Relaxed surfaces of MoOsIr2 (Cmcm)

Miller indices refer to the conventional cell with roughly a = 5.5 Å, b = 9.5 Å, c = 4.4 Å. A slab's termination, or an adsorbate's site, needn't be the most stable one. Unless it was free, the lattice is the bulk crystal's, which may come from another functional.

A (001) slab (8 Ir, 4 Mo and 4 Os atoms), relaxed in RPBE:
16
Lattice="5.5209 0 0 2.7604 4.8394 0 0 0 21.2115" pbc="T T F"
Ir 4.155 3.97 7.339
Ir 6.886 3.97 7.339
Mo 2.76 1.641 7.376
Os 5.521 1.653 7.354
Ir 1.369 0.808 9.508
Ir 4.151 0.808 9.508
Os 2.76 3.25 9.457
Mo 5.521 3.199 9.473
Mo 2.76 1.641 11.739
Ir 4.13 4.032 11.703
Ir 6.912 4.032 11.703
Os 5.521 1.589 11.755
Mo 5.521 3.198 13.835
Ir 1.395 0.87 13.873
Ir 4.126 0.87 13.873
Os 2.76 3.187 13.857

A (001) slab with N added as an adsorbate (8 Ir, 4 Mo, 1 N and 4 Os atoms), relaxed in RPBE with the first 8 atoms held:
17
Lattice="5.5209 0 0 2.7604 4.8394 0 0 0 21.2115" pbc="T T F"
Mo 2.76 1.641 6.126
Os 5.521 1.653 6.104
Ir 4.155 3.97 6.089
Ir 6.886 3.97 6.089
Os 2.76 3.25 8.207
Mo 5.521 3.199 8.223
Ir 1.369 0.808 8.258
Ir 4.151 0.808 8.258
Ir 4.146 4.011 10.412
Mo 2.741 1.627 10.503
Os 5.533 1.584 10.53
Ir 6.919 4.025 10.496
Ir 4.114 0.832 12.603
Ir 1.364 0.92 12.699
Os 2.685 3.197 12.667
Mo 5.573 3.198 12.658
N 4.115 3.982 13.725

A (001) slab with N added as an adsorbate (8 Ir, 4 Mo, 1 N and 4 Os atoms), relaxed in RPBE with the first 8 atoms held:
17
Lattice="5.5209 0 0 2.7604 4.8394 0 0 0 21.2115" pbc="T T F"
Mo 2.76 1.641 6.126
Os 5.521 1.653 6.104
Ir 4.155 3.97 6.089
Ir 6.886 3.97 6.089
Os 2.76 3.25 8.207
Mo 5.521 3.199 8.223
Ir 1.369 0.808 8.258
Ir 4.151 0.808 8.258
Ir 4.129 4.044 10.428
Mo 2.761 1.64 10.457
Os 5.512 1.598 10.495
Ir 6.897 4.021 10.45
Ir 4.103 0.852 12.592
Ir 1.359 0.746 12.663
Os 2.808 3.246 12.679
Mo 5.403 3.168 12.676
N 1.41 2.471 13.754

A (001) slab with O added as an adsorbate (8 Ir, 4 Mo, 1 O and 4 Os atoms), relaxed in RPBE with the first 8 atoms held:
17
Lattice="5.5209 0 0 2.7604 4.8394 0 0 0 21.2115" pbc="T T F"
Mo 2.76 1.641 6.126
Os 5.521 1.653 6.104
Ir 4.155 3.97 6.089
Ir 6.886 3.97 6.089
Os 2.76 3.25 8.207
Mo 5.521 3.199 8.223
Ir 1.369 0.808 8.258
Ir 4.151 0.808 8.258
Ir 4.147 4.016 10.42
Mo 2.735 1.642 10.489
Os 5.54 1.587 10.521
Ir 6.93 4.023 10.495
Ir 4.112 0.847 12.596
Mo 5.574 3.204 12.632
Ir 1.365 0.969 12.696
Os 2.655 3.191 12.664
O 4.13 3.997 13.814

A (001) slab with O added as an adsorbate (8 Ir, 4 Mo, 1 O and 4 Os atoms), relaxed in RPBE with the first 8 atoms held:
17
Lattice="5.5209 0 0 2.7604 4.8394 0 0 0 21.2115" pbc="T T F"
Mo 2.76 1.641 6.126
Os 5.521 1.653 6.104
Ir 4.155 3.97 6.089
Ir 6.886 3.97 6.089
Os 2.76 3.25 8.207
Mo 5.521 3.199 8.223
Ir 1.369 0.808 8.258
Ir 4.151 0.808 8.258
Ir 6.904 4.014 10.444
Mo 2.772 1.636 10.467
Os 5.514 1.597 10.49
Ir 4.125 4.045 10.452
Ir 1.384 0.832 12.621
Ir 4.124 0.839 12.587
Os 2.799 3.175 12.644
Mo 5.474 3.155 12.665
O 6.874 2.526 13.99

A (001) slab with O added as an adsorbate (8 Ir, 4 Mo, 1 O and 4 Os atoms), relaxed in RPBE with the first 8 atoms held:
17
Lattice="5.5209 0 0 2.7604 4.8394 0 0 0 21.2115" pbc="T T F"
Mo 2.76 1.641 6.126
Os 5.521 1.653 6.104
Ir 4.155 3.97 6.089
Ir 6.886 3.97 6.089
Os 2.76 3.25 8.207
Mo 5.521 3.199 8.223
Ir 1.369 0.808 8.258
Ir 4.151 0.808 8.258
Mo 2.76 1.624 10.449
Ir 4.141 4.028 10.43
Ir 6.901 4.028 10.43
Os 5.521 1.607 10.458
Ir 1.384 0.884 12.587
Ir 4.137 0.884 12.587
Os 2.76 3.195 12.561
Mo 5.521 3.253 13.023
O 5.521 3.345 14.719
